Relaxed structures from a DFT study of interstitial F at the coherent twin boundary on (112) in Mo (Im-3m)

They can include metastable forms and reference structures, such as a clean host or a free molecule. Learned potentials proposed many of the starting structures, and made any amorphous part.

A guest at one site (FMo168), relaxed in r2SCAN with the slip held:
169
Lattice="0 -8.9119 0 8.1861 4.4559 0 0 0 36.1514" pbc="T T T"
Mo 0.909 -6.686 1.248
Mo 3.637 -6.685 1.248
Mo 0.909 -2.229 1.248
Mo 3.637 -2.23 1.248
Mo 6.365 -2.23 1.247
Mo 6.366 2.227 1.248
Mo 2.726 -4.458 2.532
Mo 5.455 -4.457 2.533
Mo 2.727 -0.001 2.532
Mo 5.455 -0.002 2.533
Mo 8.182 -0.002 2.531
Mo 8.183 4.455 2.532
Mo 1.822 -6.685 3.82
Mo 1.822 -2.229 3.82
Mo 4.551 -2.229 3.819
Mo 7.28 -2.228 3.82
Mo 4.551 2.226 3.819
Mo 7.28 2.226 3.819
Mo 0.917 -4.456 5.097
Mo 3.646 -4.456 5.096
Mo 6.374 -4.456 5.096
Mo 0.917 0 5.095
Mo 3.646 0 5.096
Mo 6.375 0 5.096
Mo 2.721 -6.683 6.38
Mo 2.721 -2.227 6.38
Mo 5.449 -2.228 6.38
Mo 8.178 -2.228 6.38
Mo 5.449 2.229 6.38
Mo 8.177 2.229 6.38
Mo 1.821 -4.454 7.63
Mo 4.549 -4.454 7.631
Mo 7.278 -4.454 7.631
Mo 1.82 0.002 7.631
Mo 4.549 0.002 7.631
Mo 7.278 0.002 7.631
Mo 0.896 -6.679 8.984
Mo 3.623 -6.681 8.984
Mo 0.895 -2.223 8.984
Mo 3.624 -2.223 8.984
Mo 6.352 -2.223 8.984
Mo 6.351 2.232 8.984
Mo 1.821 -4.454 10.338
Mo 4.549 -4.454 10.337
Mo 7.278 -4.454 10.336
Mo 1.82 0.002 10.337
Mo 4.549 0.002 10.337
Mo 7.278 0.002 10.337
Mo 2.721 -6.683 11.588
Mo 2.721 -2.227 11.588
Mo 5.449 -2.228 11.588
Mo 8.178 -2.228 11.588
Mo 5.449 2.229 11.588
Mo 8.177 2.229 11.587
Mo 0.917 -4.456 12.87
Mo 3.646 -4.456 12.872
Mo 6.374 -4.456 12.872
Mo 0.917 0 12.872
Mo 3.646 0 12.872
Mo 6.375 0 12.872
Mo 1.822 -6.685 14.148
Mo 1.822 -2.229 14.148
Mo 4.551 -2.229 14.148
Mo 7.28 -2.228 14.148
Mo 4.551 2.226 14.148
Mo 7.28 2.226 14.148
Mo 2.726 -4.458 15.435
Mo 5.455 -4.457 15.434
Mo 2.727 -0.001 15.435
Mo 5.455 -0.002 15.435
Mo 8.182 -0.002 15.437
Mo 8.183 4.455 15.436
Mo 0.909 -6.686 16.72
Mo 3.637 -6.685 16.72
Mo 0.909 -2.229 16.72
Mo 3.637 -2.23 16.72
Mo 6.365 -2.23 16.721
Mo 6.366 2.227 16.72
Mo 1.816 -4.458 18.001
Mo 4.546 -4.458 18.003
Mo 7.275 -4.458 18.002
Mo 1.817 -0.002 18
Mo 4.549 -0.002 18.001
Mo 7.278 -0.002 17.998
Mo 0.002 -6.686 19.283
Mo 2.729 -6.685 19.284
Mo 0.002 -2.229 19.283
Mo 2.729 -2.23 19.283
Mo 5.46 -2.227 19.282
Mo 5.46 2.224 19.282
Mo 0.914 -4.457 20.567
Mo 3.643 -4.458 20.559
Mo 6.371 -4.457 20.563
Mo 0.91 -0.001 20.567
Mo 3.633 -0.002 20.561
Mo 6.372 -0.002 20.567
Mo 1.818 -6.684 21.856
Mo 1.817 -2.231 21.858
Mo 4.544 -2.234 21.852
Mo 7.275 -2.227 21.857
Mo 4.544 2.233 21.851
Mo 7.274 2.228 21.856
Mo 2.733 -4.456 23.131
Mo 5.453 -4.451 23.135
Mo 8.18 -4.457 23.133
Mo 2.719 0 23.134
Mo 5.43 0.001 23.092
Mo 8.183 0 23.151
Mo 0.921 -6.688 24.423
Mo 3.655 -6.701 24.422
Mo 0.917 -2.227 24.433
Mo 3.659 -2.207 24.418
Mo 6.366 -2.225 24.418
Mo 6.363 2.226 24.414
Mo 1.977 -4.433 25.608
Mo 7.116 0.016 25.568
Mo 4.555 -4.451 25.69
Mo 7.282 -4.463 25.694
Mo 1.814 -0.004 25.677
Mo 4.532 0.004 25.677
Mo 2.786 -6.727 27.06
F 0.363 -4.696 27.06
Mo 8.182 -2.401 27.06
Mo 2.739 -2.182 27.06
Mo 5.46 -2.23 27.06
Mo 5.471 2.241 27.06
Mo 8.167 2.339 27.06
Mo 4.555 -4.451 28.429
Mo 7.282 -4.463 28.425
Mo 1.814 -0.004 28.442
Mo 4.532 0.004 28.442
Mo 1.977 -4.433 28.511
Mo 7.116 0.016 28.551
Mo 0.921 -6.688 29.696
Mo 3.655 -6.701 29.698
Mo 0.917 -2.227 29.687
Mo 3.659 -2.207 29.701
Mo 6.366 -2.225 29.701
Mo 6.363 2.226 29.706
Mo 2.733 -4.456 30.988
Mo 5.453 -4.451 30.984
Mo 8.18 -4.457 30.986
Mo 2.719 0 30.985
Mo 5.43 0.001 31.027
Mo 8.183 0 30.969
Mo 1.818 -6.684 32.263
Mo 1.817 -2.231 32.261
Mo 4.544 -2.234 32.267
Mo 7.275 -2.227 32.262
Mo 4.544 2.233 32.268
Mo 7.274 2.228 32.263
Mo 0.914 -4.457 33.552
Mo 3.643 -4.458 33.56
Mo 6.371 -4.457 33.556
Mo 0.91 -0.001 33.552
Mo 3.633 -0.002 33.558
Mo 6.372 -0.002 33.552
Mo 0.002 -6.686 34.836
Mo 2.729 -6.685 34.835
Mo 0.002 -2.229 34.836
Mo 2.729 -2.23 34.836
Mo 5.46 -2.227 34.837
Mo 5.46 2.224 34.837
Mo 1.816 -4.458 36.118
Mo 4.546 -4.458 36.117
Mo 7.275 -4.458 36.117
Mo 1.817 -0.002 36.119
Mo 4.549 -0.002 36.118
Mo 7.278 -0.002 36.121

A guest at one site (FMo168), relaxed in r2SCAN with the slip held:
169
Lattice="0 -8.9119 0 8.1861 4.4559 0 0 0 36.1514" pbc="T T T"
Mo 0.906 -6.699 1.254
Mo 3.636 -6.699 1.254
Mo 0.907 -2.243 1.255
Mo 3.635 -2.243 1.254
Mo 6.364 -2.244 1.254
Mo 6.364 2.214 1.255
Mo 2.725 -4.47 2.538
Mo 5.453 -4.468 2.54
Mo 2.725 -0.013 2.538
Mo 5.453 -0.013 2.539
Mo 8.181 -0.014 2.538
Mo 8.182 4.443 2.538
Mo 1.822 -6.693 3.825
Mo 1.821 -2.237 3.824
Mo 4.549 -2.237 3.824
Mo 7.279 -2.236 3.824
Mo 4.55 2.218 3.825
Mo 7.278 2.219 3.824
Mo 0.916 -4.459 5.101
Mo 3.644 -4.459 5.101
Mo 6.373 -4.459 5.1
Mo 0.916 -0.003 5.1
Mo 3.645 -0.003 5.1
Mo 6.374 -0.003 5.1
Mo 2.72 -6.679 6.383
Mo 2.721 -2.223 6.383
Mo 5.45 -2.223 6.383
Mo 8.178 -2.223 6.383
Mo 5.45 2.234 6.383
Mo 8.178 2.233 6.383
Mo 1.822 -4.44 7.634
Mo 4.551 -4.44 7.634
Mo 7.279 -4.44 7.635
Mo 1.822 0.017 7.635
Mo 4.55 0.016 7.634
Mo 7.279 0.016 7.634
Mo 0.902 -6.648 8.986
Mo 3.63 -6.648 8.986
Mo 0.9 -2.191 8.986
Mo 3.629 -2.192 8.986
Mo 6.358 -2.191 8.986
Mo 6.357 2.264 8.986
Mo 1.822 -4.44 10.338
Mo 4.551 -4.44 10.338
Mo 7.279 -4.44 10.338
Mo 1.822 0.017 10.338
Mo 4.55 0.016 10.338
Mo 7.279 0.016 10.338
Mo 2.72 -6.679 11.589
Mo 2.721 -2.223 11.589
Mo 5.45 -2.223 11.589
Mo 8.178 -2.223 11.589
Mo 5.45 2.234 11.589
Mo 8.178 2.233 11.589
Mo 0.916 -4.459 12.871
Mo 3.644 -4.459 12.871
Mo 6.373 -4.459 12.872
Mo 0.916 -0.003 12.872
Mo 3.645 -0.003 12.872
Mo 6.374 -0.003 12.872
Mo 1.822 -6.693 14.148
Mo 1.821 -2.237 14.148
Mo 4.549 -2.237 14.148
Mo 7.279 -2.236 14.148
Mo 4.55 2.218 14.147
Mo 7.278 2.219 14.148
Mo 2.725 -4.47 15.435
Mo 5.453 -4.468 15.432
Mo 2.725 -0.013 15.434
Mo 5.453 -0.013 15.433
Mo 8.181 -0.014 15.434
Mo 8.182 4.443 15.434
Mo 0.906 -6.699 16.718
Mo 3.636 -6.699 16.719
Mo 0.907 -2.243 16.717
Mo 3.635 -2.243 16.718
Mo 6.364 -2.244 16.718
Mo 6.364 2.214 16.717
Mo 1.815 -4.47 17.996
Mo 4.546 -4.471 17.999
Mo 7.275 -4.472 17.997
Mo 1.818 -0.014 17.998
Mo 4.547 -0.016 17.998
Mo 7.275 -0.014 17.996
Mo 0.002 -6.698 19.281
Mo 2.732 -6.698 19.281
Mo 0.001 -2.239 19.28
Mo 2.73 -2.241 19.279
Mo 5.46 -2.238 19.278
Mo 5.46 2.214 19.28
Mo 0.911 -4.466 20.559
Mo 3.643 -4.467 20.55
Mo 6.368 -4.467 20.561
Mo 0.912 -0.006 20.56
Mo 3.641 -0.007 20.563
Mo 6.367 -0.006 20.561
Mo 1.819 -2.226 21.84
Mo 4.55 -2.233 21.846
Mo 1.821 -6.687 21.851
Mo 7.272 -2.232 21.851
Mo 4.546 2.225 21.856
Mo 7.275 2.228 21.85
Mo 5.45 -4.457 23.128
Mo 8.177 -4.452 23.122
Mo 2.73 -4.442 23.106
Mo 2.728 0.003 23.134
Mo 5.456 0.009 23.119
Mo 8.174 -0.004 23.121
Mo 0.903 -6.69 24.376
Mo 3.646 -6.675 24.44
Mo 0.917 -2.197 24.401
Mo 3.674 -2.186 24.409
Mo 6.375 -2.224 24.406
Mo 6.375 2.23 24.425
Mo 1.882 -4.278 25.518
Mo 7.253 -4.462 25.684
Mo 4.535 -4.433 25.684
Mo 1.809 0.024 25.679
Mo 4.569 -0.003 25.666
Mo 7.223 0.015 25.666
Mo 2.972 -6.798 27.062
F 1.377 -5.505 27.062
Mo 7.989 -2.405 27.062
Mo 0.06 -2.24 27.062
Mo 5.439 -2.216 27.062
Mo 2.726 -2.11 27.062
Mo 5.523 2.249 27.062
Mo 7.253 -4.462 28.44
Mo 4.535 -4.433 28.439
Mo 1.809 0.024 28.444
Mo 4.569 -0.003 28.457
Mo 7.223 0.015 28.457
Mo 1.882 -4.278 28.605
Mo 0.903 -6.69 29.747
Mo 3.646 -6.675 29.684
Mo 0.917 -2.197 29.722
Mo 3.674 -2.186 29.715
Mo 6.375 -2.224 29.718
Mo 6.375 2.23 29.698
Mo 5.45 -4.457 30.995
Mo 8.177 -4.452 31.002
Mo 2.73 -4.442 31.018
Mo 2.728 0.003 30.99
Mo 5.456 0.009 31.005
Mo 8.174 -0.004 31.003
Mo 1.821 -6.687 32.272
Mo 1.819 -2.226 32.283
Mo 4.55 -2.233 32.277
Mo 7.272 -2.232 32.273
Mo 4.546 2.225 32.267
Mo 7.275 2.228 32.273
Mo 0.911 -4.466 33.564
Mo 3.643 -4.467 33.573
Mo 6.368 -4.467 33.563
Mo 0.912 -0.006 33.563
Mo 3.641 -0.007 33.56
Mo 6.367 -0.006 33.563
Mo 0.002 -6.698 34.843
Mo 2.732 -6.698 34.843
Mo 0.001 -2.239 34.844
Mo 2.73 -2.241 34.845
Mo 5.46 -2.238 34.846
Mo 5.46 2.214 34.843
Mo 1.815 -4.47 36.128
Mo 4.546 -4.471 36.124
Mo 7.275 -4.472 36.126
Mo 1.818 -0.014 36.125
Mo 4.547 -0.016 36.126
Mo 7.275 -0.014 36.128

A guest at one site (FMo168), relaxed in r2SCAN with the slip held:
169
Lattice="0 -8.9119 0 8.1861 4.4559 0 0 0 36.1514" pbc="T T T"
Mo 3.638 -6.687 1.249
Mo 0.909 -2.23 1.25
Mo 0.908 -6.686 1.251
Mo 3.638 -2.23 1.25
Mo 6.366 -2.23 1.25
Mo 6.367 2.225 1.251
Mo -0.001 -4.46 2.533
Mo 2.727 -4.459 2.534
Mo 5.456 -4.459 2.534
Mo 2.727 -0.002 2.533
Mo 5.456 -0.003 2.534
Mo 8.185 4.454 2.533
Mo 1.824 -6.687 3.82
Mo 1.823 -2.231 3.82
Mo 4.551 -2.231 3.82
Mo 7.281 -2.232 3.821
Mo 4.552 2.225 3.821
Mo 7.28 2.225 3.82
Mo 0.918 -4.459 5.096
Mo 3.647 -4.459 5.096
Mo 6.376 -4.46 5.096
Mo 0.918 -0.004 5.096
Mo 3.646 -0.004 5.096
Mo 6.375 -0.003 5.096
Mo 2.721 -6.687 6.38
Mo 2.721 -2.231 6.38
Mo 5.45 -2.231 6.38
Mo 8.178 -2.231 6.379
Mo 5.45 2.224 6.379
Mo 8.179 2.224 6.38
Mo 1.821 -4.46 7.63
Mo 4.549 -4.459 7.63
Mo 7.278 -4.459 7.63
Mo 1.821 -0.003 7.63
Mo 4.55 -0.004 7.63
Mo 7.278 -0.004 7.63
Mo 0.896 -6.687 8.983
Mo 3.624 -6.687 8.983
Mo 0.894 -2.231 8.982
Mo 3.623 -2.231 8.982
Mo 6.352 -2.232 8.982
Mo 6.351 2.225 8.982
Mo 1.818 -4.455 10.334
Mo 4.549 -4.455 10.335
Mo 7.276 -4.455 10.335
Mo 1.818 0.001 10.335
Mo 4.548 0.002 10.334
Mo 7.277 0.002 10.335
Mo 2.719 -6.68 11.585
Mo 2.72 -2.224 11.585
Mo 5.448 -2.224 11.585
Mo 8.176 -2.224 11.585
Mo 5.448 2.232 11.585
Mo 8.176 2.232 11.585
Mo 0.916 -4.451 12.869
Mo 3.644 -4.45 12.868
Mo 6.374 -4.45 12.869
Mo 0.916 0.006 12.869
Mo 3.644 0.006 12.869
Mo 6.373 0.005 12.869
Mo 1.821 -6.677 14.145
Mo 1.821 -2.221 14.145
Mo 4.55 -2.221 14.145
Mo 7.279 -2.221 14.144
Mo 4.55 2.235 14.144
Mo 7.28 2.235 14.145
Mo 2.726 -4.448 15.433
Mo 5.454 -4.449 15.431
Mo 8.182 -4.449 15.432
Mo 2.726 0.007 15.432
Mo 5.454 0.007 15.431
Mo 8.182 0.007 15.431
Mo 0.907 -6.677 16.713
Mo 3.636 -6.677 16.716
Mo 0.909 -2.221 16.715
Mo 3.636 -2.221 16.713
Mo 6.366 -2.221 16.716
Mo 6.365 2.234 16.715
Mo 7.278 -4.451 17.996
Mo 1.82 -4.45 17.993
Mo 4.55 -4.449 17.997
Mo 1.819 0.006 17.996
Mo 4.549 0.004 17.997
Mo 7.276 0.007 17.995
Mo 0.003 -6.679 19.277
Mo 2.735 -6.681 19.274
Mo 0.002 -2.224 19.276
Mo 2.73 -2.223 19.279
Mo 5.455 -2.224 19.271
Mo 5.459 2.232 19.279
Mo 0.911 -4.453 20.555
Mo 3.641 -4.456 20.559
Mo 6.37 -4.457 20.564
Mo 0.913 0.005 20.564
Mo 3.641 0.006 20.562
Mo 6.368 0.006 20.56
Mo 1.822 -6.683 21.839
Mo 1.82 -2.23 21.849
Mo 4.551 -2.232 21.848
Mo 7.257 -2.228 21.827
Mo 4.55 2.229 21.854
Mo 7.274 2.233 21.852
Mo 2.728 -4.458 23.132
Mo 5.453 -4.461 23.119
Mo 2.727 -0.008 23.13
Mo 5.449 -0.01 23.131
Mo 8.172 0.001 23.111
Mo 8.176 4.45 23.137
Mo 0.842 -6.645 24.266
Mo 3.678 -6.676 24.419
Mo 0.922 -2.251 24.414
Mo 3.681 -2.281 24.408
Mo 6.359 -2.234 24.427
Mo 6.382 2.226 24.435
Mo 1.937 -0.212 25.63
Mo 4.544 -4.468 25.69
Mo 7.207 -4.487 25.685
Mo 1.807 -4.421 25.668
Mo 4.552 0.003 25.697
Mo 7.264 0.012 25.682
F 1.331 -7.269 26.187
Mo 2.7 -2.274 27.058
Mo 0.039 -2.216 27.075
Mo 5.41 -2.209 27.082
Mo 5.526 2.217 27.094
Mo 2.986 -6.602 27.233
Mo 7.922 -2.1 27.216
Mo 1.819 -4.464 28.432
Mo 7.262 -4.437 28.44
Mo 4.537 -0.018 28.449
Mo 4.577 -4.426 28.459
Mo 1.835 -0.02 28.475
Mo 7.241 0.02 28.455
Mo 0.912 -6.673 29.704
Mo 3.659 -6.674 29.701
Mo 0.915 -2.23 29.688
Mo 3.643 -2.229 29.706
Mo 6.385 2.243 29.709
Mo 6.348 -2.217 29.751
Mo 2.724 -4.452 30.987
Mo 5.454 -4.454 31
Mo 8.176 -4.444 30.991
Mo 2.714 0.002 30.983
Mo 5.444 0.006 30.998
Mo 8.18 0.008 30.994
Mo 1.822 -6.683 32.259
Mo 1.812 -2.225 32.269
Mo 4.537 -2.223 32.28
Mo 7.275 -2.224 32.273
Mo 4.548 2.229 32.277
Mo 7.276 2.231 32.271
Mo 0.914 -4.454 33.557
Mo 3.639 -4.455 33.555
Mo 6.369 -4.453 33.557
Mo 0.912 0 33.555
Mo 3.638 0.002 33.558
Mo 6.371 0.002 33.558
Mo 0.004 -6.684 34.838
Mo 2.728 -6.684 34.842
Mo 0.001 -2.228 34.837
Mo 2.728 -2.228 34.84
Mo 5.459 -2.229 34.84
Mo 5.458 2.228 34.837
Mo 1.82 -4.457 36.119
Mo 4.548 -4.457 36.12
Mo 7.277 -4.458 36.121
Mo 1.819 -0.002 36.121
Mo 4.548 -0.001 36.119
Mo 7.276 -0.001 36.12

A guest at one site (FMo168), relaxed in r2SCAN with the slip held:
169
Lattice="0 -8.9119 0 8.1861 4.4559 0 0 0 36.1514" pbc="T T T"
Mo 0.91 -6.68 1.243
Mo 3.639 -6.68 1.243
Mo 0.91 -2.225 1.244
Mo 3.639 -2.225 1.243
Mo 6.368 -2.224 1.244
Mo 6.368 2.231 1.244
Mo 2.727 -4.453 2.527
Mo 5.455 -4.453 2.526
Mo 8.184 -4.453 2.527
Mo 2.727 0.003 2.526
Mo 5.455 0.003 2.526
Mo 8.185 0.003 2.526
Mo 1.822 -6.682 3.813
Mo 1.821 -2.225 3.813
Mo 4.55 -2.226 3.813
Mo 7.279 -2.226 3.813
Mo 4.55 2.23 3.813
Mo 7.279 2.231 3.813
Mo 0.914 -4.455 5.089
Mo 3.643 -4.455 5.089
Mo 6.372 -4.455 5.089
Mo 0.915 0.001 5.089
Mo 3.643 0.001 5.09
Mo 6.372 0.001 5.089
Mo 2.716 -6.685 6.373
Mo 2.716 -2.229 6.373
Mo 5.444 -2.228 6.372
Mo 8.173 -2.229 6.373
Mo 5.445 2.227 6.372
Mo 8.173 2.227 6.372
Mo 1.812 -4.459 7.623
Mo 4.542 -4.459 7.622
Mo 7.27 -4.459 7.622
Mo 1.812 -0.003 7.623
Mo 4.542 -0.003 7.622
Mo 7.27 -0.003 7.623
Mo 0.884 -6.692 8.974
Mo 3.612 -6.692 8.974
Mo 0.884 -2.236 8.973
Mo 3.612 -2.235 8.974
Mo 6.34 -2.236 8.973
Mo 6.341 2.22 8.974
Mo 1.822 -4.461 10.327
Mo 4.55 -4.46 10.327
Mo 7.28 -4.461 10.326
Mo 1.822 -0.003 10.328
Mo 4.55 -0.004 10.327
Mo 7.28 -0.005 10.325
Mo 2.724 -6.686 11.578
Mo 2.724 -2.231 11.576
Mo 5.452 -2.231 11.576
Mo 8.178 -2.23 11.576
Mo 5.453 2.225 11.576
Mo 8.181 2.226 11.576
Mo 0.922 -4.456 12.86
Mo 3.652 -4.457 12.861
Mo 6.38 -4.458 12.86
Mo 0.923 -0.002 12.86
Mo 3.651 -0.001 12.861
Mo 6.379 0 12.862
Mo 1.825 -6.684 14.133
Mo 1.828 -2.228 14.135
Mo 4.559 -2.228 14.136
Mo 7.29 -2.228 14.135
Mo 4.557 2.228 14.137
Mo 7.288 2.228 14.136
Mo 0.007 -4.455 15.424
Mo 2.733 -4.455 15.423
Mo 5.466 -4.454 15.422
Mo 0.008 0 15.423
Mo 2.735 0.001 15.423
Mo 5.466 -0.002 15.421
Mo 0.921 -6.682 16.713
Mo 3.647 -6.681 16.696
Mo 0.914 -2.227 16.709
Mo 3.639 -2.226 16.698
Mo 6.374 -2.226 16.704
Mo 6.376 2.229 16.705
Mo 1.824 -4.452 17.992
Mo 4.552 -4.46 17.987
Mo 7.283 -4.454 17.99
Mo 1.829 0.001 17.994
Mo 4.555 0.006 17.988
Mo 7.28 -0.004 17.989
Mo 5.44 -2.235 19.233
Mo 0.01 -6.68 19.267
Mo 2.751 -6.684 19.265
Mo 0.006 -2.221 19.277
Mo 2.735 -2.224 19.281
Mo 5.472 2.221 19.276
Mo 0.923 -4.424 20.537
Mo 6.352 -4.46 20.556
Mo 3.642 -4.439 20.56
Mo 0.909 -0.004 20.567
Mo 3.668 -0.031 20.552
Mo 6.369 0.012 20.568
Mo 1.997 -6.765 21.736
Mo 7.08 -2.285 21.715
Mo 1.822 -2.215 21.862
Mo 4.516 -2.227 21.861
Mo 4.563 2.227 21.862
Mo 7.274 2.26 21.874
F 0.429 -6.165 22.908
Mo 5.435 -4.463 23.173
Mo 2.747 -4.417 23.168
Mo 2.716 -0.011 23.173
Mo 5.434 -0.002 23.166
Mo 8.098 0.239 23.221
Mo 8.156 4.416 23.185
Mo 3.647 -6.685 24.466
Mo 0.897 -2.203 24.472
Mo 3.639 -2.228 24.457
Mo 6.314 -2.249 24.505
Mo 6.326 2.264 24.483
Mo 0.998 -6.786 24.756
Mo 4.506 -4.47 25.74
Mo 7.23 -4.473 25.732
Mo 1.804 -4.442 25.725
Mo 4.536 0.006 25.727
Mo 7.262 -0.006 25.737
Mo 1.831 -0.036 25.77
Mo 0.01 -6.698 27.127
Mo 2.749 -6.699 27.148
Mo 2.735 -2.244 27.09
Mo 5.459 -2.242 27.087
Mo 5.452 2.214 27.096
Mo 8.183 2.22 27.094
Mo 1.825 -4.468 28.438
Mo 4.556 -4.46 28.448
Mo 4.545 -0.014 28.443
Mo 7.279 -4.469 28.452
Mo 1.818 -0.006 28.472
Mo 7.268 0.001 28.451
Mo 0.917 -6.685 29.721
Mo 3.65 -6.688 29.703
Mo 0.922 -2.236 29.7
Mo 3.645 -2.235 29.7
Mo 6.376 -2.231 29.705
Mo 6.374 2.223 29.701
Mo 2.725 -4.458 30.987
Mo 5.452 -4.457 30.987
Mo 2.724 -0.003 30.991
Mo 5.449 -0.004 30.985
Mo 8.181 0 30.982
Mo 8.178 4.452 30.991
Mo 1.819 -6.683 32.265
Mo 1.818 -2.228 32.263
Mo 4.547 -2.228 32.262
Mo 7.272 -2.227 32.266
Mo 4.548 2.228 32.263
Mo 7.276 2.227 32.261
Mo 0.914 -4.455 33.549
Mo 3.643 -4.453 33.55
Mo 0.913 0.002 33.55
Mo 6.373 0.001 33.549
Mo 6.371 -4.454 33.551
Mo 3.643 0.001 33.551
Mo 0.004 -6.682 34.833
Mo 2.732 -6.681 34.834
Mo 0.004 -2.225 34.832
Mo 2.732 -2.225 34.833
Mo 5.461 -2.225 34.834
Mo 5.461 2.231 34.833
Mo 1.821 -4.453 36.114
Mo 4.55 -4.453 36.114
Mo 7.279 -4.453 36.115
Mo 1.822 0.003 36.115
Mo 4.551 0.003 36.113
Mo 7.278 0.003 36.115

A guest at one site (FMo168), relaxed in r2SCAN with the slip held:
169
Lattice="0 -8.9119 0 8.1861 4.4559 0 0 0 36.1514" pbc="T T T"
Mo 0.705 -6.502 1.222
Mo 3.836 -6.514 1.236
Mo 0.92 -2.233 1.235
Mo 3.632 -2.232 1.232
Mo 6.343 -2.211 1.244
F 2.258 1.11 1.248
Mo 6.392 2.243 1.225
Mo 2.734 -4.451 2.542
Mo 5.459 0.007 2.538
Mo 8.169 0.03 2.54
Mo 8.149 -4.473 2.565
Mo 5.49 -4.417 2.554
Mo 2.803 -0.164 2.73
Mo 4.561 2.231 3.844
Mo 7.283 2.24 3.839
Mo 1.818 -6.667 3.887
Mo 1.829 -2.253 3.857
Mo 4.588 -2.265 3.861
Mo 7.284 -2.224 3.854
Mo 0.919 -4.464 5.127
Mo 3.66 -4.456 5.121
Mo 6.391 -4.463 5.131
Mo 0.912 0.001 5.138
Mo 3.661 -0.017 5.146
Mo 6.382 0 5.122
Mo 2.727 -6.689 6.411
Mo 2.724 -2.238 6.421
Mo 5.457 -2.23 6.417
Mo 8.179 -2.23 6.414
Mo 5.452 2.222 6.406
Mo 8.184 2.22 6.41
Mo 1.825 -4.459 7.663
Mo 4.553 -4.46 7.661
Mo 7.279 -4.461 7.668
Mo 1.825 0 7.66
Mo 4.554 0.003 7.677
Mo 7.283 0.001 7.665
Mo 0.889 -6.68 9.015
Mo 3.617 -6.679 9.015
Mo 0.888 -2.225 9.02
Mo 3.614 -2.227 9.02
Mo 6.344 -2.225 9.019
Mo 6.346 2.23 9.018
Mo 1.819 -4.455 10.37
Mo 4.548 -4.454 10.367
Mo 7.277 -4.455 10.37
Mo 1.819 0.001 10.368
Mo 4.549 -0.001 10.373
Mo 7.276 0 10.369
Mo 2.72 -6.685 11.618
Mo 2.721 -2.228 11.619
Mo 5.449 -2.229 11.619
Mo 8.177 -2.227 11.62
Mo 5.449 2.229 11.618
Mo 8.178 2.228 11.618
Mo 0.919 -4.456 12.902
Mo 3.647 -4.457 12.902
Mo 6.376 -4.457 12.902
Mo 0.919 0 12.902
Mo 3.646 0 12.904
Mo 6.376 0 12.903
Mo 1.824 -6.684 14.178
Mo 1.824 -2.229 14.178
Mo 4.553 -2.229 14.178
Mo 7.282 -2.229 14.178
Mo 4.553 2.227 14.178
Mo 7.282 2.227 14.178
Mo 0 -4.457 15.465
Mo 2.729 -4.457 15.465
Mo 5.458 -4.457 15.465
Mo 0.001 -0.001 15.465
Mo 2.729 -0.001 15.465
Mo 5.458 -0.001 15.465
Mo 0.911 -6.685 16.747
Mo 3.64 -6.685 16.748
Mo 0.911 -2.229 16.747
Mo 3.64 -2.229 16.748
Mo 6.369 -2.229 16.748
Mo 6.369 2.227 16.747
Mo 1.822 -4.457 18.028
Mo 4.551 -4.457 18.028
Mo 7.279 -4.457 18.028
Mo 1.822 -0.001 18.028
Mo 4.551 -0.001 18.028
Mo 7.279 -0.001 18.028
Mo 0.003 -6.685 19.309
Mo 2.731 -6.685 19.309
Mo 0.003 -2.229 19.309
Mo 2.732 -2.229 19.309
Mo 5.46 -2.229 19.309
Mo 5.46 2.227 19.309
Mo 0.913 -4.456 20.592
Mo 3.641 -4.456 20.592
Mo 6.37 -4.456 20.592
Mo 0.912 0 20.592
Mo 3.641 -0.001 20.592
Mo 6.37 0 20.592
Mo 1.815 -6.684 21.879
Mo 1.815 -2.228 21.879
Mo 4.544 -2.228 21.879
Mo 7.273 -2.228 21.879
Mo 4.544 2.228 21.879
Mo 7.273 2.228 21.879
Mo 2.72 -4.455 23.154
Mo 5.448 -4.456 23.155
Mo 8.176 -4.455 23.154
Mo 2.719 0.001 23.153
Mo 5.447 0.001 23.154
Mo 8.177 0.001 23.154
Mo 0.914 -6.681 24.437
Mo 3.642 -6.682 24.438
Mo 0.914 -2.227 24.437
Mo 3.643 -2.227 24.437
Mo 6.371 -2.227 24.438
Mo 6.371 2.229 24.439
Mo 1.813 -4.454 25.691
Mo 4.542 -4.454 25.689
Mo 7.272 -4.453 25.689
Mo 1.812 0.002 25.686
Mo 4.54 0.002 25.689
Mo 7.269 0.002 25.688
Mo 0 -6.68 27.04
Mo 2.729 -6.681 27.04
Mo 0.001 -2.224 27.042
Mo 2.73 -2.223 27.04
Mo 5.458 -2.224 27.041
Mo 5.458 2.232 27.04
Mo 1.807 -4.456 28.394
Mo 4.536 -4.456 28.393
Mo 7.264 -4.456 28.396
Mo 1.811 0 28.387
Mo 4.538 0 28.392
Mo 7.266 0.001 28.392
Mo 0.91 -6.685 29.644
Mo 3.638 -6.685 29.645
Mo 0.91 -2.231 29.641
Mo 3.637 -2.231 29.642
Mo 6.366 -2.228 29.644
Mo 6.366 2.225 29.644
Mo 2.715 -4.46 30.927
Mo 5.444 -4.456 30.927
Mo 8.171 -4.457 30.917
Mo 2.715 -0.002 30.926
Mo 5.447 -0.006 30.924
Mo 8.172 -0.005 30.931
Mo 1.811 -6.689 32.205
Mo 1.813 -2.238 32.197
Mo 4.54 -2.235 32.205
Mo 7.272 -2.234 32.209
Mo 4.544 2.226 32.205
Mo 7.268 2.228 32.202
Mo 0.901 -4.454 33.498
Mo 3.641 -4.466 33.493
Mo 6.366 -4.456 33.501
Mo 0.904 -0.014 33.474
Mo 3.651 0.003 33.481
Mo 6.357 -0.006 33.49
Mo 2.742 -6.664 34.745
Mo 2.729 -2.252 34.77
Mo 5.461 -2.213 34.787
Mo 8.184 -2.223 34.783
Mo 5.462 2.234 34.773
Mo 8.158 2.193 34.769
Mo 1.757 -0.159 35.888
Mo 1.82 -4.449 36.08
Mo 4.568 -4.427 36.085
Mo 7.279 -4.447 36.085
Mo 4.586 -0.014 36.058
Mo 7.247 0.044 36.066
